Relaxed surfaces of Sc5Zr3N8 (R-3m)

Miller indices refer to the conventional cell with roughly a = 6.4 Å, c = 15.8 Å. A slab's termination, or an adsorbate's site, needn't be the most stable one. Unless it was free, the lattice is the bulk crystal's, which may come from another functional.

A (01-12) slab (16 N, 10 Sc and 6 Zr atoms), relaxed in RPBE with the first 16 atoms held:
32
Lattice="6.4639 0 0 0 6.464 0 0 0 21.8644" pbc="T T F"
N 3.252 0 6.223
N 6.437 3.232 6.241
N 6.439 0 6.266
N 3.258 3.232 6.266
Sc 1.613 1.617 6.358
Zr 4.85 1.619 6.373
Sc 1.613 4.846 6.358
Zr 4.85 4.845 6.373
Sc 0 0 8.537
Zr 3.232 0 8.537
N 1.621 1.611 8.544
N 4.843 1.611 8.53
Sc 0 3.232 8.537
Sc 3.232 3.232 8.537
N 1.621 4.853 8.544
N 4.843 4.853 8.53
N 0.008 0 10.849
Zr 1.636 1.601 10.798
Sc 4.841 1.604 10.805
N 3.236 3.232 10.849
Zr 1.636 4.863 10.798
Sc 4.841 4.86 10.805
N 3.251 0 10.872
N 6.459 3.232 10.875
Sc 3.249 0 13.027
Sc 6.457 0 13.031
Sc 3.25 3.232 13.031
Zr 6.453 3.232 13.001
N 1.607 1.63 13.089
N 4.872 1.634 13.102
N 1.607 4.834 13.089
N 4.872 4.83 13.102

A (01-12) slab with O added as an adsorbate (16 N, 1 O, 10 Sc and 6 Zr atoms), relaxed in RPBE with the first 16 atoms held:
33
Lattice="6.4639 0 0 0 6.464 0 0 0 21.8644" pbc="T T F"
Sc 6.45 0 6.338
N 1.601 1.63 6.275
N 4.865 1.634 6.269
Sc 3.244 3.232 6.338
N 1.601 4.834 6.275
N 4.865 4.83 6.269
Sc 3.242 0 6.361
Zr 6.447 3.232 6.373
N 0.01 0 8.542
N 3.23 0 8.544
Zr 1.616 1.616 8.542
Sc 4.848 1.616 8.542
N 0.002 3.232 8.541
N 3.222 3.232 8.542
Zr 1.616 4.848 8.542
Sc 4.848 4.848 8.542
N 4.832 4.863 10.74
N 1.623 1.608 10.833
N 4.847 1.615 10.907
Sc 3.255 3.259 10.862
Sc 6.441 3.27 10.851
N 1.618 4.848 10.883
Zr 3.259 6.417 10.852
Sc 6.443 6.431 10.863
N 0.001 0.044 13.079
N 3.223 0.035 13.07
Sc 1.611 1.623 13.051
Zr 4.863 1.633 13.05
N 0 3.198 13.09
N 3.228 3.191 13.08
Sc 1.603 4.836 13.079
Zr 4.847 4.852 13.617
O 4.838 4.861 15.404

A (01-12) slab with O added as an adsorbate (16 N, 1 O, 10 Sc and 6 Zr atoms), relaxed in RPBE with the first 16 atoms held:
33
Lattice="6.4639 0 0 0 6.464 0 0 0 21.8644" pbc="T T F"
Sc 6.45 0 6.338
N 1.601 1.63 6.275
N 4.865 1.634 6.269
Sc 3.244 3.232 6.338
N 1.601 4.834 6.275
N 4.865 4.83 6.269
Sc 3.242 0 6.361
Zr 6.447 3.232 6.373
N 0.01 0 8.542
N 3.23 0 8.544
Zr 1.616 1.616 8.542
Sc 4.848 1.616 8.542
N 0.002 3.232 8.541
N 3.222 3.232 8.542
Zr 1.616 4.848 8.542
Sc 4.848 4.848 8.542
Zr 3.266 0 10.83
Sc 6.436 0 10.833
N 1.622 1.642 10.823
N 1.622 4.822 10.823
N 4.84 1.609 10.903
Sc 3.269 3.232 10.884
Sc 6.426 3.232 10.859
N 4.84 4.855 10.903
N 0.135 0 12.913
N 3.064 0 12.932
Sc 1.598 1.599 12.997
Sc 1.598 4.865 12.997
N 3.288 3.232 13.159
N 6.394 3.232 13.184
Zr 4.85 1.528 13.325
Zr 4.85 4.936 13.325
O 4.836 0 14.712

A (01-12) slab with O added as an adsorbate (16 N, 1 O, 10 Sc and 6 Zr atoms), relaxed in RPBE with the first 16 atoms held:
33
Lattice="6.4639 0 0 0 6.464 0 0 0 21.8644" pbc="T T F"
N 3.252 0 6.223
N 6.437 3.232 6.241
N 6.439 0 6.266
N 3.258 3.232 6.266
Sc 1.613 1.617 6.358
Zr 4.85 1.619 6.373
Sc 1.613 4.846 6.358
Zr 4.85 4.845 6.373
Sc 0 0 8.537
Zr 3.232 0 8.537
N 1.621 1.611 8.544
N 4.843 1.611 8.53
Sc 0 3.232 8.537
Sc 3.232 3.232 8.537
N 1.621 4.853 8.544
N 4.843 4.853 8.53
N 0.019 3.232 10.746
N 3.224 0 10.841
N 0.004 0 10.872
Zr 1.589 1.64 10.879
Sc 4.87 1.64 10.874
N 3.223 3.232 10.871
Zr 1.589 4.823 10.878
Sc 4.87 4.824 10.874
N 1.644 1.593 13.038
N 1.644 4.871 13.038
Sc 3.256 0 13.073
Sc 6.432 0 13.099
N 4.83 1.593 13.066
Sc 3.264 3.232 13.098
N 4.83 4.87 13.066
Zr 6.462 3.232 13.589
O 0.033 3.232 15.376

A (01-12) slab (16 N, 10 Sc and 6 Zr atoms), relaxed in RPBE with the first 16 atoms held:
32
Lattice="6.4639 0 0 0 6.464 0 0 0 21.8644" pbc="T T F"
Sc 6.45 0 6.338
N 1.601 1.63 6.275
N 4.865 1.634 6.269
Sc 3.244 3.232 6.338
N 1.601 4.834 6.275
N 4.865 4.83 6.269
Sc 3.242 0 6.361
Zr 6.447 3.232 6.373
N 0.01 0 8.542
N 3.23 0 8.544
Zr 1.616 1.616 8.542
Sc 4.848 1.616 8.542
N 0.002 3.232 8.541
N 3.222 3.232 8.542
Zr 1.616 4.848 8.542
Sc 4.848 4.848 8.542
Sc 0.009 0 10.806
Zr 3.194 0 10.799
Sc 0.024 3.232 10.806
Sc 3.212 3.232 10.806
N 1.607 1.62 10.867
N 4.846 1.619 10.882
N 1.607 4.844 10.866
N 4.846 4.845 10.883
Sc 1.608 1.618 13.027
Zr 4.845 1.62 13.001
Sc 1.608 4.846 13.027
Zr 4.845 4.845 13.001
N 3.248 0 13.134
N 6.432 0 13.109
N 3.252 3.232 13.109
N 6.43 3.232 13.129

A (01-12) slab with N6Sc4Zr4 beyond the crystal's formula (38 N, 24 Sc and 16 Zr atoms), relaxed in r2SCAN:
78
Lattice="6.4068 0 0 0 12.8107 0 0 0 24.0599" pbc="T T F"
N 0 0.014 7.527
N 3.203 0.014 7.516
N 0 3.191 7.501
N 3.203 3.191 7.524
N 3.203 6.42 7.49
N 0 9.577 7.496
N 3.203 9.579 7.511
Zr 1.592 1.585 7.618
Zr 4.814 1.585 7.618
Sc 1.657 4.727 7.576
Sc 4.75 4.727 7.576
Zr 1.645 8.07 7.589
Zr 4.762 8.07 7.589
Sc 1.589 11.215 7.597
Sc 4.818 11.215 7.597
N 1.6 1.589 9.717
N 4.807 1.589 9.717
N 1.6 4.792 9.733
N 4.807 4.792 9.733
N 1.605 8.014 9.721
N 4.801 8.014 9.721
N 1.599 11.211 9.742
N 4.808 11.211 9.742
Sc 0 3.232 9.804
Sc 3.203 3.217 9.819
Zr 3.203 6.379 9.783
Sc 0 9.608 9.799
Sc 3.203 9.604 9.801
Sc 0 12.792 9.811
Zr 3.203 12.775 9.816
Sc 0 6.397 9.853
N 0 0.002 12.021
N 3.203 0.018 12.046
Sc 1.595 1.593 12.04
Sc 4.812 1.593 12.04
N 0 3.185 12.023
N 3.203 3.187 12.044
Zr 1.602 4.8 12.03
Zr 4.805 4.8 12.03
N 0 6.414 12.016
N 3.203 6.415 12.037
Sc 1.609 8.007 12.02
Sc 4.798 8.007 12.02
N 0 9.583 12.014
N 3.203 9.599 12.039
Zr 1.602 11.206 12.03
Zr 4.805 11.206 12.03
Sc 3.203 3.203 14.207
Sc 0 6.383 14.241
Zr 0 9.636 14.244
Sc 3.203 9.619 14.249
N 1.598 1.587 14.339
N 4.809 1.587 14.339
Zr 0 3.221 14.277
N 1.603 4.809 14.327
N 4.803 4.809 14.327
Sc 3.203 6.369 14.255
N 1.604 8.012 14.343
N 4.803 8.012 14.343
N 1.604 11.201 14.318
N 4.803 11.201 14.318
Sc 0 12.808 14.259
Sc 3.203 12.804 14.261
Zr 1.611 8.015 16.442
Zr 4.796 8.015 16.442
N 0 0.022 16.549
Zr 1.559 1.531 16.471
Zr 4.848 1.531 16.471
Sc 1.547 4.874 16.484
Sc 4.86 4.874 16.484
N 0 6.41 16.536
N 0 9.587 16.544
N 3.203 9.586 16.533
Sc 1.615 11.196 16.463
Sc 4.792 11.196 16.463
N 3.203 0.024 16.563
N 0 3.181 16.57
N 3.203 6.409 16.559

A (01-12) slab with N4Sc6Zr2 beyond the crystal's formula (36 N, 26 Sc and 14 Zr atoms), relaxed in r2SCAN:
76
Lattice="6.4068 0 0 0 12.8107 0 0 0 24.0697" pbc="T T F"
Sc 3.203 3.331 7.533
Sc 0 3.366 7.53
N 1.611 4.802 7.512
N 4.796 4.802 7.512
N 1.613 7.992 7.536
N 4.794 7.992 7.536
N 1.612 11.222 7.506
N 4.795 11.222 7.506
Sc 0 6.457 7.6
Zr 3.203 6.457 7.617
Sc 0 9.544 7.604
Sc 3.203 9.539 7.611
Zr 3.203 12.631 7.558
Sc 0 12.665 7.554
N 3.203 0.005 9.711
N 0 3.185 9.698
N 3.203 3.207 9.719
N 3.203 6.414 9.724
N 0 9.585 9.742
N 0 12.8 9.727
Sc 1.601 1.597 9.844
Sc 4.806 1.597 9.844
Zr 1.59 4.778 9.809
Zr 4.817 4.778 9.809
N 0 6.403 9.755
Sc 1.592 8.017 9.826
Sc 4.815 8.017 9.826
N 3.203 9.592 9.765
Zr 1.598 11.204 9.826
Zr 4.809 11.204 9.826
N 1.607 1.594 12.008
N 4.8 1.594 12.008
Zr 0 3.203 12.025
Sc 3.203 3.203 12.03
N 1.609 4.811 12.036
N 4.798 4.811 12.036
Sc 0 6.404 12.035
Sc 3.203 6.404 12.035
N 1.609 7.996 12.034
N 4.798 7.996 12.034
Zr 0 9.604 12.044
Sc 3.203 9.605 12.04
Sc 0 12.809 12.035
Sc 3.203 12.809 12.035
N 1.607 11.214 12.061
N 4.8 11.214 12.061
Zr 1.598 1.604 14.244
Zr 4.809 1.604 14.244
Sc 1.592 4.791 14.244
Sc 4.815 4.791 14.244
Sc 1.601 11.211 14.226
Sc 4.806 11.211 14.226
N 0 0.008 14.343
N 0 3.223 14.328
N 3.203 3.216 14.305
N 0 6.405 14.314
N 3.203 6.394 14.346
Zr 1.59 8.03 14.26
Zr 4.817 8.03 14.26
N 0 9.623 14.372
N 3.203 9.601 14.35
N 3.203 12.803 14.358
Sc 0 0.142 16.515
Zr 3.203 0.177 16.511
Sc 0 3.263 16.465
Sc 3.203 3.268 16.459
N 1.613 4.816 16.533
N 4.794 4.816 16.533
Sc 0 6.35 16.47
Zr 3.203 6.351 16.453
Sc 0 9.442 16.54
Sc 3.203 9.477 16.537
N 1.612 1.586 16.563
N 4.795 1.586 16.563
N 1.611 8.006 16.558
N 4.796 8.006 16.558

A (01-12) slab with N8Sc2Zr4 beyond the crystal's formula (40 N, 22 Sc and 16 Zr atoms), relaxed in r2SCAN:
78
Lattice="6.4068 0 0 0 12.8107 0 0 0 24.0599" pbc="T T F"
Sc 1.563 4.777 7.543
N 3.218 9.627 7.538
N 6.391 9.62 7.518
N 3.215 12.791 7.542
N 6.39 12.791 7.541
Zr 1.589 1.573 7.604
Zr 4.803 1.72 7.579
N 0.091 3.044 7.551
N 3.098 3.035 7.559
N 0.096 6.573 7.553
N 3.112 6.566 7.57
Zr 4.83 7.924 7.571
Zr 1.6 8.044 7.601
Sc 1.593 11.203 7.6
Sc 4.811 11.205 7.581
N 1.599 1.579 9.744
N 4.799 1.621 9.698
Sc 3.219 3.235 9.734
Sc 6.38 3.246 9.745
N 1.596 4.796 9.694
Zr 3.236 6.335 9.719
Sc 6.387 6.359 9.728
N 1.612 8.013 9.734
N 4.81 7.98 9.687
N 1.603 11.205 9.746
N 4.806 11.206 9.746
Sc 3.213 9.606 9.79
Sc 6.402 9.62 9.804
Zr 3.21 12.789 9.81
Sc 6.398 12.805 9.793
N 4.788 4.812 9.88
N 3.202 0.026 12.043
N 6.404 0.008 12.033
Sc 1.6 1.618 12.036
Sc 4.802 1.616 12.034
N 0.001 3.193 12.035
N 3.19 3.198 12.034
Zr 1.602 4.8 12.03
Zr 4.805 4.8 12.03
N 0.014 6.402 12.026
N 3.202 6.407 12.025
Sc 1.603 7.982 12.024
Sc 4.808 7.985 12.026
N 0.002 9.574 12.017
N 3.207 9.592 12.027
Zr 1.602 11.206 12.03
Zr 4.805 11.206 12.03
N 4.822 4.788 14.18
Zr 6.401 9.622 14.25
N 1.592 1.588 14.326
Sc 3.223 3.242 14.332
Zr 6.374 3.265 14.341
Sc 3.231 6.354 14.315
Sc 6.391 6.366 14.326
N 1.604 8.021 14.315
Sc 3.212 9.607 14.267
N 1.6 11.206 14.314
N 4.804 11.206 14.314
Sc 3.208 12.792 14.256
Sc 6.397 12.805 14.269
N 4.8 1.62 14.373
N 1.607 4.804 14.366
N 4.811 7.98 14.362
Zr 1.603 1.556 16.459
Zr 4.781 1.677 16.489
N 0.091 3.034 16.49
N 3.107 3.027 16.507
Sc 1.64 4.824 16.516
N 0.105 6.566 16.501
N 3.113 6.557 16.509
Zr 4.808 7.881 16.481
Zr 1.614 8.028 16.456
N 3.22 9.62 16.519
N 6.395 9.62 16.518
Sc 1.61 11.208 16.46
Sc 4.799 11.206 16.479
N 3.219 12.792 16.542
N 6.392 12.785 16.522

A (01-12) slab with N added as an adsorbate (17 N, 10 Sc and 6 Zr atoms), relaxed in RPBE with the first 16 atoms held:
33
Lattice="6.4639 0 0 0 6.464 0 0 0 21.8644" pbc="T T F"
Sc 6.45 0 6.338
N 1.601 1.63 6.275
N 4.865 1.634 6.269
Sc 3.244 3.232 6.338
N 1.601 4.834 6.275
N 4.865 4.83 6.269
Sc 3.242 0 6.361
Zr 6.447 3.232 6.373
N 0.01 0 8.542
N 3.23 0 8.544
Zr 1.616 1.616 8.542
Sc 4.848 1.616 8.542
N 0.002 3.232 8.541
N 3.222 3.232 8.542
Zr 1.616 4.848 8.542
Sc 4.848 4.848 8.542
Zr 3.225 0 10.81
Sc 6.447 0 10.822
Sc 0.01 3.232 10.815
Sc 3.252 3.232 10.839
N 1.608 1.608 10.861
N 4.848 1.601 10.88
N 1.608 4.856 10.861
N 4.848 4.863 10.88
N 3.191 3.232 12.923
Sc 1.584 1.597 13.034
Sc 1.584 4.867 13.034
N 3.255 0 13.108
N 6.436 0 13.129
Zr 4.845 1.649 13.118
N 0.029 3.232 13.08
Zr 4.845 4.815 13.118
N 3.725 3.232 14.257

A (01-12) slab with N added as an adsorbate (17 N, 10 Sc and 6 Zr atoms), relaxed in RPBE with the first 16 atoms held:
33
Lattice="6.4639 0 0 0 6.464 0 0 0 21.8644" pbc="T T F"
N 3.252 0 6.223
N 6.437 3.232 6.241
N 6.439 0 6.266
N 3.258 3.232 6.266
Sc 1.613 1.617 6.358
Zr 4.85 1.619 6.373
Sc 1.613 4.846 6.358
Zr 4.85 4.845 6.373
Sc 0 0 8.537
Zr 3.232 0 8.537
N 1.621 1.611 8.544
N 4.843 1.611 8.53
Sc 0 3.232 8.537
Sc 3.232 3.232 8.537
N 1.621 4.853 8.544
N 4.843 4.853 8.53
N 0.001 0.01 10.849
Zr 1.622 1.61 10.816
Sc 4.849 1.62 10.818
N 3.237 3.222 10.843
Zr 1.615 4.843 10.84
Sc 4.843 4.845 10.821
N 3.247 0.01 10.872
N 6.452 3.22 10.875
N 1.629 4.856 12.904
Sc 3.293 0.037 13.047
N 1.602 1.59 13.06
N 4.868 1.628 13.132
Sc 3.214 3.244 13.132
Zr 6.45 3.234 13.117
N 4.85 4.829 13.084
Sc 6.453 6.453 13.103
N 1.462 4.55 14.246

A (01-12) slab with N added as an adsorbate (17 N, 10 Sc and 6 Zr atoms), relaxed in RPBE with the first 16 atoms held:
33
Lattice="6.4639 0 0 0 6.464 0 0 0 21.8644" pbc="T T F"
N 3.252 0 6.223
N 6.437 3.232 6.241
N 6.439 0 6.266
N 3.258 3.232 6.266
Sc 1.613 1.617 6.358
Zr 4.85 1.619 6.373
Sc 1.613 4.846 6.358
Zr 4.85 4.845 6.373
Sc 0 0 8.537
Zr 3.232 0 8.537
N 1.621 1.611 8.544
N 4.843 1.611 8.53
Sc 0 3.232 8.537
Sc 3.232 3.232 8.537
N 1.621 4.853 8.544
N 4.843 4.853 8.53
N 0.022 0.008 10.846
Zr 1.625 1.621 10.823
Sc 4.849 1.612 10.826
N 3.217 3.225 10.837
Zr 1.627 4.845 10.823
Sc 4.856 4.836 10.826
N 3.229 0.009 10.873
N 0.018 3.222 10.874
N 4.835 4.869 12.876
Sc 3.218 0.032 13.045
N 1.598 1.624 13.108
N 4.874 1.59 13.074
Zr 6.433 3.231 13.126
N 1.619 4.834 13.067
Sc 6.453 6.453 13.098
Sc 3.291 3.259 13.153
N 4.976 4.501 14.236

A (01-12) slab with H added as an adsorbate (1 H, 16 N, 10 Sc and 6 Zr atoms), relaxed in RPBE with the first 16 atoms held:
33
Lattice="6.4639 0 0 0 6.464 0 0 0 21.8644" pbc="T T F"
Sc 6.45 0 6.338
N 1.601 1.63 6.275
N 4.865 1.634 6.269
Sc 3.244 3.232 6.338
N 1.601 4.834 6.275
N 4.865 4.83 6.269
Sc 3.242 0 6.361
Zr 6.447 3.232 6.373
N 0.01 0 8.542
N 3.23 0 8.544
Zr 1.616 1.616 8.542
Sc 4.848 1.616 8.542
N 0.002 3.232 8.541
N 3.222 3.232 8.542
Zr 1.616 4.848 8.542
Sc 4.848 4.848 8.542
N 1.617 1.612 10.847
Sc 3.244 3.254 10.833
Sc 6.456 3.258 10.822
N 4.839 4.854 10.823
Zr 3.237 6.433 10.819
Sc 6.451 6.438 10.833
N 4.846 1.613 10.892
N 1.617 4.848 10.868
Sc 1.608 1.622 13.013
Zr 4.851 1.621 13.026
N 3.242 0.011 13.089
N 6.444 0.007 13.078
N 3.253 3.224 13.079
N 6.441 3.225 13.107
Sc 1.612 4.845 13.058
Zr 4.855 4.841 13.286
H 4.818 4.881 15.217

A (01-12) slab with H added as an adsorbate (1 H, 16 N, 10 Sc and 6 Zr atoms), relaxed in RPBE with the first 16 atoms held:
33
Lattice="6.4639 0 0 0 6.464 0 0 0 21.8644" pbc="T T F"
N 3.252 0 6.223
N 6.437 3.232 6.241
N 6.439 0 6.266
N 3.258 3.232 6.266
Sc 1.613 1.617 6.358
Zr 4.85 1.619 6.373
Sc 1.613 4.846 6.358
Zr 4.85 4.845 6.373
Sc 0 0 8.537
Zr 3.232 0 8.537
N 1.621 1.611 8.544
N 4.843 1.611 8.53
Sc 0 3.232 8.537
Sc 3.232 3.232 8.537
N 1.621 4.853 8.544
N 4.843 4.853 8.53
Zr 1.601 1.63 10.831
Sc 4.862 1.632 10.831
N 0.007 3.232 10.823
Zr 1.601 4.834 10.831
Sc 4.862 4.833 10.831
N 0.007 0 10.858
N 3.234 0 10.86
N 3.223 3.232 10.858
Sc 3.254 0.001 13.023
Sc 6.457 0 13.068
N 1.615 1.615 13.052
N 4.862 1.632 13.083
Sc 3.237 3.233 13.068
N 1.614 4.848 13.052
N 4.862 4.831 13.084
Zr 6.428 3.233 13.288
H 0.075 3.228 15.216

A (01-12) slab with OH added as an adsorbate (1 H, 16 N, 1 O, 10 Sc and 6 Zr atoms), relaxed in RPBE with the first 16 atoms held:
34
Lattice="6.4639 0 0 0 6.464 0 0 0 21.8644" pbc="T T F"
Sc 6.45 0 6.338
N 1.601 1.63 6.275
N 4.865 1.634 6.269
Sc 3.244 3.232 6.338
N 1.601 4.834 6.275
N 4.865 4.83 6.269
Sc 3.242 0 6.361
Zr 6.447 3.232 6.373
N 0.01 0 8.542
N 3.23 0 8.544
Zr 1.616 1.616 8.542
Sc 4.848 1.616 8.542
N 0.002 3.232 8.541
N 3.222 3.232 8.542
Zr 1.616 4.848 8.542
Sc 4.848 4.848 8.542
N 1.618 1.611 10.843
Sc 3.245 3.255 10.832
Sc 6.454 3.26 10.821
Zr 3.239 6.431 10.819
Sc 6.449 6.437 10.833
N 4.847 1.615 10.883
N 1.615 4.847 10.864
N 4.837 4.855 10.85
Sc 1.607 1.623 13.003
Zr 4.855 1.626 13.006
Sc 1.606 4.84 13.033
N 3.241 0.012 13.092
N 6.45 0.018 13.072
N 3.242 3.215 13.072
N 6.444 3.221 13.097
Zr 4.851 4.844 13.355
O 4.855 4.839 15.363
H 4.408 5.214 16.129

A (01-12) slab with OH added as an adsorbate (1 H, 16 N, 1 O, 10 Sc and 6 Zr atoms), relaxed in RPBE with the first 16 atoms held:
34
Lattice="6.4639 0 0 0 6.464 0 0 0 21.8644" pbc="T T F"
N 3.252 0 6.223
N 6.437 3.232 6.241
N 6.439 0 6.266
N 3.258 3.232 6.266
Sc 1.613 1.617 6.358
Zr 4.85 1.619 6.373
Sc 1.613 4.846 6.358
Zr 4.85 4.845 6.373
Sc 0 0 8.537
Zr 3.232 0 8.537
N 1.621 1.611 8.544
N 4.843 1.611 8.53
Sc 0 3.232 8.537
Sc 3.232 3.232 8.537
N 1.621 4.853 8.544
N 4.843 4.853 8.53
Zr 1.602 1.631 10.83
Sc 4.867 1.634 10.832
N 0.01 3.232 10.848
Zr 1.601 4.833 10.828
Sc 4.865 4.832 10.831
N 0.007 0.001 10.855
N 3.233 0 10.855
N 3.228 3.232 10.854
Sc 6.452 0 13.044
N 1.623 1.614 13.047
Sc 3.252 3.234 13.042
Sc 3.256 6.463 13.016
N 4.861 1.626 13.082
N 1.618 4.846 13.053
N 4.855 4.845 13.071
Zr 6.45 3.233 13.36
O 0.042 3.245 15.365
H 6.067 2.882 16.141
